Relaxed structures: In0.375Ga0.625As/AlAs on In0.375Ga0.625As(001)

Each layer is strained to the substrate's lattice, and an alloy is one quasirandom cell.

Bulk AlAs, strained in its (001) plane (AlAs), relaxed in r2SCAN+rVV10:
{"group": "I-4m2", "cell": {"a": 4.111, "c": 5.515}, "sites": [["Al", "2a", 0, 0, 0], ["As", "2d", 0, 0.5, 0.75]]}

A superlattice of the two layers (24 Al, 48 As, 15 Ga and 9 In atoms), relaxed in r2SCAN:
96
Lattice="8.2222 0 0 0 8.2222 0 0 0 33.9994" pbc="T T T"
Ga 4.111 4.15 0.68
Ga 0 4.157 0.68
In 0 8.189 0.741
Ga 4.111 8.174 0.7
As 2.059 4.202 2.06
As 6.163 4.202 2.06
As 2.174 8.122 2.189
As 6.048 8.122 2.189
In 2.099 2.092 3.606
In 6.123 2.092 3.606
Ga 2.095 6.12 3.6
Ga 6.128 6.12 3.6
As 0 6.158 4.935
As 0 2.046 5.113
As 4.111 6.055 5.061
As 4.111 2.162 5.241
In 0 4.148 6.618
Ga 4.111 4.151 6.632
In 0 8.169 6.623
In 4.111 8.18 6.628
As 2.158 4.131 8.114
As 6.064 4.131 8.114
As 2.056 8.217 8.23
As 6.166 8.217 8.23
Ga 2.093 2.099 9.546
Ga 6.13 2.099 9.546
Ga 2.092 6.137 9.537
Ga 6.13 6.137 9.537
As 0 6.063 10.832
As 0 2.177 10.882
As 4.111 2.061 11.004
As 4.111 6.166 10.953
Ga 0 4.155 12.344
In 0 8.203 12.319
Ga 4.111 4.147 12.366
Ga 4.111 8.189 12.368
As 2.051 4.203 13.738
As 6.171 4.203 13.738
As 2.139 8.135 13.812
As 6.083 8.134 13.812
Ga 2.071 6.15 15.248
Ga 6.152 6.15 15.248
In 2.072 2.077 15.263
In 6.151 2.077 15.263
As 0 6.164 16.646
As 4.111 6.146 16.677
As 0 2.056 16.832
As 4.111 2.067 16.868
Al 0 4.149 18.107
Al 4.111 4.149 18.141
Al 0 8.182 18.101
Al 4.111 8.179 18.111
As 2.047 4.136 19.5
As 6.175 4.136 19.5
As 2.053 8.193 19.487
As 6.169 8.193 19.487
Al 2.053 2.051 20.847
Al 6.17 2.051 20.847
Al 2.052 6.167 20.896
Al 6.17 6.167 20.896
As 0 2.052 22.236
As 4.111 2.053 22.231
As 0 6.166 22.27
As 4.111 6.165 22.264
Al 0 0.005 23.628
Al 4.111 0.004 23.626
Al 0 4.103 23.629
Al 4.111 4.103 23.627
As 2.054 0.001 25.004
As 6.168 0.001 25.004
As 2.055 4.107 25.008
As 6.167 4.107 25.008
Al 2.053 2.051 26.382
Al 6.169 2.051 26.382
Al 2.053 6.168 26.384
Al 6.169 6.168 26.384
As 4.111 2.046 27.75
As 0 2.052 27.762
As 0 6.167 27.773
As 4.111 6.174 27.761
Al 4.111 0.006 29.148
Al 0 4.102 29.144
Al 4.111 4.102 29.113
Al 0 0.006 29.151
As 2.056 0.013 30.534
As 6.166 0.013 30.534
As 2.074 4.096 30.501
As 6.148 4.096 30.501
Al 2.07 2.069 31.923
Al 6.152 2.069 31.923
Al 2.069 6.152 31.866
Al 6.153 6.152 31.866
As 0 6.09 33.184
As 4.111 2.048 33.338
As 0 2.141 33.269
As 4.111 6.167 33.25
